Relaxed surfaces of Cu5Si (P-62m)

Miller indices refer to the conventional cell with roughly a = 4.4 Å, c = 4.1 Å. A slab's termination, or an adsorbate's site, needn't be the most stable one. Unless it was free, the lattice is the bulk crystal's, which may come from another functional.

A (11-21) slab (30 Cu and 6 Si atoms), relaxed in PBEsol with the first 12 atoms held:
36
Lattice="6.0093 0 0 1.1996 5.8884 0 0 0 24.1515" pbc="T T F"
Cu 2.803 0.653 10.941
Cu 1.2 2.616 10.941
Si 5.606 4.579 10.941
Cu 3.68 3.006 11.24
Cu 5.283 1.013 11.275
Cu 2.047 4.974 11.275
Si 1.2 0.98 12.876
Cu 5.606 2.943 12.876
Cu 4.002 4.905 12.876
Cu 3.65 1.375 13.211
Cu 2.076 3.302 13.211
Cu 6.482 5.295 13.175
Si 0.018 0.015 7.135
Cu 4.422 1.949 7.14
Cu 2.793 3.944 7.14
Cu 5.32 4.346 7.311
Cu 2.434 0.361 7.409
Cu 0.84 2.313 7.409
Cu 4.399 0.311 9.013
Si 2.775 2.267 8.951
Cu 1.183 4.248 9.013
Cu 0.871 0.711 9.344
Cu 5.253 2.688 9.345
Cu 3.682 4.61 9.345
Cu 5.61 1.305 14.765
Si 3.996 3.264 14.816
Cu 2.398 5.236 14.765
Cu 2.093 1.71 15.149
Cu 6.465 3.668 15.151
Cu 4.885 5.602 15.151
Si 6.826 5.575 16.749
Cu 4.012 1.627 16.751
Cu 2.395 3.607 16.751
Cu 2.014 0.052 17.01
Cu 0.453 1.963 17.01
Cu 4.892 3.996 17.016

A (11-20) slab (25 Cu and 5 Si atoms), relaxed in PBEsol with the first 12 atoms held:
30
Lattice="4.1041 0 0 0 7.6031 0 0 0 23.6775" pbc="T T F"
Si 0 0 10.023
Cu 0 2.534 10.023
Cu 0 5.069 10.023
Cu 2.052 0 11.46
Cu 2.052 2.557 11.5
Cu 2.052 5.046 11.5
Cu 0 1.267 12.218
Si 0 3.802 12.218
Cu 0 6.336 12.218
Cu 2.052 1.244 13.694
Cu 2.052 3.802 13.654
Cu 2.052 6.359 13.694
Cu 2.052 0 7.171
Cu 2.052 2.547 7.206
Cu 2.052 5.056 7.206
Si 0 3.802 7.739
Cu 0 1.284 7.791
Cu 0 6.319 7.791
Cu 2.052 1.247 9.315
Cu 2.052 3.802 9.316
Cu 2.052 6.356 9.315
Si 0 0 14.421
Cu 0 2.535 14.351
Cu 0 5.068 14.351
Cu 2.052 0 15.898
Cu 2.052 2.575 15.958
Cu 2.052 5.028 15.958
Si 0 3.802 16.425
Cu 0 1.278 16.498
Cu 0 6.325 16.498

A (0001) slab (20 Cu and 4 Si atoms), relaxed in PBEsol with the first 12 atoms held:
24
Lattice="4.3896 0 0 -2.1948 3.8015 0 0 0 28.5043" pbc="T T F"
Si 0 0 11.174
Cu 2.195 1.267 11.174
Cu 0 2.534 11.174
Cu 1.437 0 13.226
Cu -0.718 1.244 13.226
Cu 1.477 2.557 13.226
Si 0 0 15.278
Cu 2.195 1.267 15.278
Cu 0 2.534 15.278
Cu 1.437 0 17.33
Cu -0.718 1.244 17.33
Cu 1.477 2.557 17.33
Cu 2.195 1.267 7.038
Cu 0 2.534 7.038
Si 0 0 7.071
Cu 1.437 0 9.121
Cu -0.718 1.244 9.121
Cu 1.477 2.557 9.121
Si 0 0 19.391
Cu 2.195 1.267 19.37
Cu 0 2.534 19.37
Cu 1.45 0 21.425
Cu -0.725 1.256 21.425
Cu 1.47 2.545 21.425

A (22-41) slab (50 Cu and 10 Si atoms), relaxed in PBEsol with the first 24 atoms held:
60
Lattice="7.6031 0 0 3.8015 8.4965 0 0 0 23.8839" pbc="T T F"
Cu 3.802 5.009 10.25
Cu 6.359 4.999 10.289
Cu 8.847 4.999 10.289
Cu 2.534 2.831 10.453
Cu 5.069 2.831 10.453
Si 7.603 2.831 10.453
Cu 2.557 0.467 11.349
Cu 5.046 0.467 11.349
Cu 7.603 0.477 11.311
Cu 5.069 6.796 11.513
Si 7.603 6.796 11.513
Cu 10.137 6.796 11.513
Cu 2.557 4.432 12.409
Cu 5.046 4.432 12.409
Cu 7.603 4.442 12.371
Cu 1.267 2.264 12.573
Si 3.802 2.264 12.573
Cu 6.336 2.264 12.573
Cu 7.603 8.407 13.431
Cu 5.046 8.397 13.47
Cu 10.16 8.397 13.47
Si 3.802 6.229 13.633
Cu 6.336 6.229 13.633
Cu 8.87 6.229 13.633
Cu 2.539 1.603 7.22
Cu 5.064 1.603 7.22
Cu 7.603 1.563 7.185
Si 7.603 8.014 7.34
Cu 5.125 7.941 7.351
Cu 10.081 7.941 7.351
Cu 7.603 5.65 8.042
Si 3.802 3.428 8.247
Cu 2.54 5.536 8.172
Cu 5.063 5.536 8.172
Cu 6.35 3.439 8.288
Cu 8.856 3.439 8.288
Cu 3.802 1.05 9.271
Cu 1.251 1.053 9.266
Cu 6.352 1.053 9.266
Si 3.802 7.329 9.348
Cu 6.343 7.346 9.408
Cu 8.863 7.346 9.408
Cu 3.802 3.909 14.522
Cu 6.354 3.865 14.519
Cu 8.852 3.865 14.519
Cu 2.545 1.688 14.604
Cu 5.058 1.688 14.604
Si 7.603 1.674 14.692
Cu 3.802 7.814 15.6
Si 7.603 5.679 15.723
Cu 6.377 7.811 15.68
Cu 8.829 7.811 15.68
Cu 5.087 5.666 15.759
Cu 10.119 5.666 15.759
Cu 2.569 3.286 16.588
Cu 5.034 3.286 16.588
Cu 7.603 3.369 16.578
Cu 1.274 1.19 16.696
Si 3.802 1.206 16.672
Cu 6.329 1.19 16.696

A (21-32) slab (45 Cu and 9 Si atoms), relaxed in PBEsol with the first 20 atoms held:
54
Lattice="6.0093 0 0 0.4036 9.6828 0 0 0 24.7401" pbc="T T F"
Cu 5.536 5.922 10.608
Cu 3.61 7.559 10.601
Cu 1.13 7.881 10.972
Si 5.213 9.482 10.993
Cu 2.359 0.12 11.4
Cu 0.404 1.723 11.386
Cu 3.933 2.008 11.785
Cu 2.007 3.646 11.778
Cu 5.536 3.968 12.149
Si 3.61 5.569 12.17
Cu 1.159 5.89 12.577
Cu 5.213 7.492 12.563
Cu 2.733 7.778 12.962
Cu 0.807 9.415 12.955
Cu 3.933 0.055 13.326
Si 2.007 1.656 13.347
Cu 3.61 3.579 13.74
Cu 5.565 1.977 13.754
Cu 1.13 3.865 14.139
Cu 5.213 5.502 14.132
Cu 2.018 9.646 7.27
Cu 5.115 0.43 7.495
Si 3.168 1.85 7.553
Cu 0.784 2.182 7.894
Cu 4.791 3.748 7.927
Cu 2.381 4.051 8.261
Cu 0.408 5.677 8.302
Cu 3.903 6.063 8.556
Si 1.979 7.582 8.635
Cu 5.587 7.905 8.952
Cu 3.659 9.479 9.036
Cu 0.692 0.14 9.468
Cu 4.804 1.801 9.476
Cu 2.341 2.086 9.848
Si 0.438 3.707 9.774
Cu 3.962 4.046 10.243
Cu 2.027 5.633 10.203
Cu 2.721 5.803 14.544
Si 0.82 7.405 14.524
Cu 4.346 7.739 14.922
Cu 2.414 9.37 14.875
Cu 3.593 1.606 15.232
Cu 5.939 9.611 15.273
Cu 1.079 1.986 15.764
Si 5.226 3.52 15.806
Cu 2.805 3.819 16.134
Cu 0.812 5.409 16.109
Cu 4.357 5.702 16.446
Cu 2.406 7.341 16.486
Cu 5.916 7.667 16.822
Si 3.976 9.198 16.885
Cu 5.149 1.427 17.143
Cu 1.538 9.555 17.185
Cu 2.728 1.652 17.494

A (21-32) slab (45 Cu and 9 Si atoms), relaxed in PBEsol with the first 18 atoms held:
54
Lattice="6.0093 0 0 0.4036 9.6828 0 0 0 24.3549" pbc="T T F"
Cu 5.536 5.922 10.608
Cu 3.61 7.559 10.601
Cu 1.13 7.881 10.972
Si 5.213 9.482 10.993
Cu 2.359 0.12 11.4
Cu 0.404 1.723 11.386
Cu 3.933 2.008 11.785
Cu 2.007 3.646 11.778
Cu 5.536 3.968 12.149
Si 3.61 5.569 12.17
Cu 1.159 5.89 12.577
Cu 5.213 7.492 12.563
Cu 2.733 7.778 12.962
Cu 0.807 9.415 12.955
Cu 3.933 0.055 13.326
Si 2.007 1.656 13.347
Cu 3.61 3.579 13.74
Cu 5.565 1.977 13.754
Cu 2.038 9.648 7.243
Cu 3.89 8.033 7.283
Cu 5.078 0.37 7.477
Si 3.159 1.861 7.536
Cu 0.765 2.152 7.886
Cu 4.77 3.705 7.897
Cu 2.353 4.049 8.245
Cu 0.369 5.659 8.271
Cu 3.912 5.983 8.554
Si 1.962 7.537 8.59
Cu 5.613 7.9 8.953
Cu 3.654 9.579 9.12
Cu 0.7 0.136 9.459
Cu 4.818 1.807 9.473
Cu 2.33 2.109 9.844
Si 0.423 3.709 9.758
Cu 3.957 4.047 10.24
Cu 2.012 5.635 10.188
Cu 5.214 5.492 14.095
Cu 1.118 3.853 14.156
Cu 2.723 5.82 14.534
Si 0.814 7.407 14.51
Cu 4.368 7.738 14.916
Cu 2.414 9.375 14.85
Cu 3.536 1.615 15.307
Cu 5.961 9.628 15.265
Cu 1.103 1.99 15.775
Si 5.234 3.513 15.843
Cu 2.82 3.87 16.077
Cu 0.811 5.429 16.098
Cu 4.381 5.729 16.429
Cu 2.421 7.358 16.472
Cu 5.95 7.706 16.809
Si 3.971 9.253 16.8
Cu 5.13 1.404 17.103
Cu 1.626 9.619 17.15

A (11-22) slab (35 Cu and 7 Si atoms), relaxed in PBEsol with the first 18 atoms held:
42
Lattice="6.0093 0 0 0 7.6031 0 0 0 24.1421" pbc="T T F"
Si 2.803 0 10.068
Cu 2.803 2.534 10.068
Cu 2.803 5.069 10.068
Cu 4.758 3.802 11.049
Cu 4.729 1.244 11.076
Cu 4.729 6.359 11.076
Cu 1.2 1.267 11.567
Si 1.2 3.802 11.567
Cu 1.2 6.336 11.567
Cu 3.155 0 12.548
Cu 3.126 2.557 12.575
Cu 3.126 5.046 12.575
Si 5.606 0 13.066
Cu 5.606 2.534 13.066
Cu 5.606 5.069 13.066
Cu 1.552 3.802 14.047
Cu 1.523 1.244 14.074
Cu 1.523 6.359 14.074
Si 5.991 0 7.249
Cu 5.981 2.522 7.215
Cu 5.981 5.081 7.215
Cu 1.991 3.802 8.029
Cu 1.87 1.251 8.102
Cu 1.87 6.352 8.102
Cu 4.333 1.256 8.532
Si 4.364 3.802 8.537
Cu 4.333 6.347 8.532
Cu 0.321 0 9.629
Cu 0.311 2.555 9.616
Cu 0.311 5.048 9.616
Cu 4.038 1.252 14.511
Si 3.997 3.802 14.513
Cu 4.038 6.352 14.511
Cu 5.957 2.552 15.605
Cu 5.957 5.051 15.605
Cu 0.053 0 15.697
Cu 2.372 2.513 16.034
Cu 2.372 5.09 16.034
Si 2.42 0 16.067
Cu 4.293 1.243 16.927
Cu 4.287 3.802 16.877
Cu 4.293 6.36 16.927

A (11-23) slab (45 Cu and 9 Si atoms), relaxed in PBEsol with the first 24 atoms held:
54
Lattice="7.6031 0 0 3.8015 7.7588 0 0 0 24.7893" pbc="T T F"
Cu 2.534 2.171 10.553
Cu 5.069 2.171 10.553
Si 7.603 2.171 10.553
Cu 7.603 5.762 10.732
Cu 5.046 5.729 10.753
Cu 10.16 5.729 10.753
Cu 1.267 0.308 11.714
Si 3.802 0.308 11.714
Cu 6.336 0.308 11.714
Cu 3.802 3.9 11.893
Cu 6.359 3.866 11.914
Cu 8.847 3.866 11.914
Si 3.802 6.204 12.875
Cu 6.336 6.204 12.875
Cu 8.87 6.204 12.875
Cu 2.557 2.003 13.075
Cu 5.046 2.003 13.075
Cu 7.603 2.037 13.054
Cu 2.534 4.342 14.036
Cu 5.069 4.342 14.036
Si 7.603 4.342 14.036
Cu 1.244 0.141 14.236
Cu 6.359 0.141 14.236
Cu 3.802 0.175 14.215
Cu 6.318 7.641 7.232
Cu 8.888 7.641 7.232
Si 3.802 7.65 7.264
Cu 5.053 5.79 8.236
Cu 10.154 5.79 8.236
Si 7.603 5.83 8.252
Cu 1.251 1.622 8.44
Cu 6.352 1.622 8.44
Cu 3.802 1.731 8.399
Cu 6.338 3.986 9.328
Cu 8.869 3.986 9.328
Si 3.802 3.985 9.363
Cu 6.358 7.574 9.646
Cu 8.848 7.574 9.646
Cu 3.802 7.587 9.657
Cu 1.264 2.493 15.13
Si 3.802 2.473 15.131
Cu 6.339 2.493 15.13
Cu 6.362 6.047 15.425
Cu 8.844 6.047 15.425
Cu 3.802 6.122 15.54
Cu 2.516 0.586 16.327
Cu 5.087 0.586 16.327
Si 7.603 0.632 16.37
Cu 2.539 4.204 16.541
Cu 5.064 4.204 16.541
Cu 7.603 4.212 16.531
Cu 3.802 2.345 17.496
Cu 1.249 2.328 17.55
Cu 6.354 2.328 17.55

A (10-13) slab (80 Cu and 16 Si atoms), relaxed in PBEsol:
96
Lattice="4.3896 0 0 0 24.2411 0 0 0 24.4377" pbc="T T F"
Cu 1.37 0.548 7.274
Cu 0.006 5.938 7.419
Cu 2.153 18.097 7.424
Cu 3.607 23.683 7.584
Cu 1.559 11.582 7.676
Si 2.209 4.848 7.765
Si 4.359 16.997 7.769
Cu 3.716 10.348 8.018
Cu 1.444 22.464 7.958
Cu 0.026 3.635 8.093
Cu 2.174 15.796 8.11
Cu 1.498 9.192 8.322
Cu 3.632 21.307 8.343
Cu 2.216 2.531 8.515
Cu 4.372 14.672 8.504
Cu 3.736 8 8.706
Cu 1.483 20.139 8.738
Si 2.173 13.542 8.945
Si 4.359 1.394 8.994
Cu 1.538 6.823 9.086
Cu 3.682 18.949 9.109
Cu 4.329 12.342 9.358
Cu 2.207 0.163 9.499
Cu 3.636 5.636 9.687
Cu 1.399 17.767 9.697
Cu 2.198 11.092 9.909
Cu 0.005 23.203 9.895
Cu 1.477 4.479 10.077
Cu 3.632 16.61 10.079
Si 0.03 9.914 10.317
Si 2.196 22.008 10.313
Cu 3.664 3.248 10.5
Cu 1.435 15.373 10.502
Cu 2.239 8.695 10.688
Cu 0.014 20.818 10.721
Cu 1.434 2.072 10.946
Cu 3.598 14.194 10.918
Cu 0.052 7.533 11.111
Cu 2.221 19.648 11.148
Cu 1.451 13.038 11.311
Cu 3.679 0.913 11.363
Si 2.206 6.347 11.56
Si 4.373 18.474 11.573
Cu 3.667 11.813 11.79
Cu 1.468 23.917 11.826
Cu 0.015 5.162 12.013
Cu 2.173 17.28 12.02
Cu 1.435 10.631 12.219
Cu 3.63 22.745 12.219
Cu 2.21 3.974 12.425
Cu 4.368 16.097 12.418
Cu 3.662 9.46 12.612
Cu 1.472 21.563 12.648
Si 0.011 2.788 12.877
Si 2.178 14.903 12.865
Cu 1.484 8.223 13.075
Cu 3.646 20.338 13.126
Cu 2.247 1.602 13.327
Cu 0.026 13.728 13.29
Cu 3.629 7.063 13.491
Cu 1.403 19.182 13.52
Cu 0.044 0.441 13.75
Cu 2.209 12.559 13.716
Cu 1.47 5.888 13.938
Cu 3.63 18.004 13.936
Si 0.002 11.368 14.124
Si 2.225 23.462 14.121
Cu 3.672 4.657 14.36
Cu 1.437 16.767 14.358
Cu 2.2 10.174 14.543
Cu 0.003 22.285 14.529
Cu 3.594 15.61 14.741
Cu 1.441 3.499 14.751
Cu 0.012 8.972 14.939
Cu 2.134 21.035 15.08
Cu 1.487 14.427 15.329
Cu 3.733 2.313 15.352
Si 2.164 7.741 15.444
Si 4.368 19.835 15.493
Cu 1.541 1.135 15.732
Cu 3.678 13.238 15.7
Cu 0.021 6.605 15.923
Cu 2.177 18.705 15.934
Cu 1.437 12.07 16.094
Cu 3.693 24.184 16.116
Cu 2.221 5.5 16.345
Cu 4.369 17.581 16.328
Cu 1.521 23.028 16.42
Cu 3.639 10.913 16.48
Si 0.015 4.287 16.672
Si 2.164 16.379 16.669
Cu 3.754 21.795 16.761
Cu 1.412 9.694 16.854
Cu 2.2 3.198 17.019
Cu 4.348 15.28 17.014
Cu 3.564 8.588 17.164

A (30-32) slab (50 Cu and 10 Si atoms), relaxed in PBEsol:
60
Lattice="4.3896 0 0 0 14.4706 0 0 0 23.8828" pbc="T T F"
Cu 3.846 1.183 7.159
Cu 3.656 5.865 7.238
Cu 3.619 10.744 7.245
Cu 4.339 13.147 7.244
Si 4.37 3.509 7.255
Cu 4.324 8.301 7.265
Si 2.134 12.471 8.048
Cu 1.582 0.368 8.069
Cu 2.18 2.825 8.06
Cu 1.444 5.209 8.129
Cu 1.447 10.084 8.092
Cu 2.143 7.631 8.154
Cu 0.053 2.153 9.307
Cu 3.639 4.562 9.305
Si 0.006 6.954 9.281
Cu 3.61 9.381 9.29
Cu 0.022 11.794 9.323
Cu 3.662 14.243 9.273
Si 2.226 1.479 10.307
Cu 1.464 3.888 10.331
Cu 2.191 6.317 10.327
Cu 1.402 8.74 10.316
Cu 2.204 11.16 10.296
Cu 1.505 13.572 10.265
Cu 0.041 0.82 11.419
Cu 3.617 3.218 11.439
Cu 0.004 5.639 11.432
Cu 3.642 8.069 11.378
Si 0 10.477 11.414
Cu 3.666 12.882 11.429
Cu 1.422 12.244 12.444
Cu 2.236 0.172 12.464
Cu 1.471 2.58 12.454
Si 2.194 4.986 12.469
Cu 1.447 7.393 12.504
Cu 2.198 9.823 12.45
Cu 3.7 1.89 13.618
Cu 0.01 4.303 13.587
Cu 3.597 6.722 13.567
Cu 4.386 9.145 13.555
Cu 3.659 11.574 13.552
Si 0.031 13.983 13.576
Cu 1.468 1.219 14.61
Cu 2.216 3.668 14.56
Cu 1.415 6.082 14.593
Si 2.201 8.508 14.602
Cu 1.444 10.9 14.577
Cu 2.248 13.309 14.576
Cu 4.338 7.832 15.729
Cu 3.776 0.624 15.814
Si 4.329 2.991 15.835
Cu 3.642 5.378 15.791
Cu 3.639 10.253 15.753
Cu 4.375 12.637 15.823
Cu 2.144 2.316 16.639
Cu 1.424 4.718 16.638
Cu 2.13 7.161 16.618
Cu 1.461 9.598 16.645
Si 2.176 11.954 16.627
Cu 1.651 14.279 16.724

A (21-30) slab (40 Cu and 8 Si atoms), relaxed in PBEsol with the first 18 atoms held:
48
Lattice="4.1041 0 0 0 11.6139 0 0 0 25.6609" pbc="T T F"
Cu 2.052 3.62 10.936
Cu 0 7.466 10.928
Cu 2.052 1.101 11.381
Si 0 4.977 11.407
Cu 0 2.489 11.886
Cu 2.052 10.211 11.903
Cu 0 0 12.365
Cu 2.052 7.768 12.373
Cu 2.052 5.249 12.817
Si 0 9.125 12.844
Cu 2.052 2.745 13.34
Cu 0 6.636 13.322
Cu 2.052 0.302 13.81
Cu 0 4.148 13.801
Si 0 1.659 14.28
Cu 2.052 9.397 14.254
Cu 2.052 6.893 14.777
Cu 0 10.784 14.759
Cu 2.052 0.234 7.21
Cu 0 1.521 7.733
Cu 2.052 9.38 7.672
Cu 0 10.699 8.026
Cu 2.052 6.938 8.147
Si 0 8.266 8.445
Cu 2.052 4.442 8.536
Cu 2.052 1.979 9.008
Cu 0 5.833 8.954
Cu 0 3.349 9.447
Cu 2.052 11.095 9.522
Si 0 0.816 10.023
Cu 2.052 8.575 9.989
Cu 0 9.937 10.436
Cu 2.052 6.054 10.458
Cu 0 8.277 15.171
Cu 2.052 4.444 15.262
Cu 2.052 1.869 15.725
Si 0 5.815 15.702
Cu 0 3.273 16.104
Cu 2.052 10.993 16.344
Cu 2.052 8.59 16.749
Cu 0 0.699 16.819
Si 0 9.856 17.009
Cu 2.052 6.097 17.17
Cu 0 7.444 17.541
Cu 2.052 3.624 17.706
Cu 0 4.955 17.969
Cu 2.052 1.263 18.137
Si 0 2.508 18.37
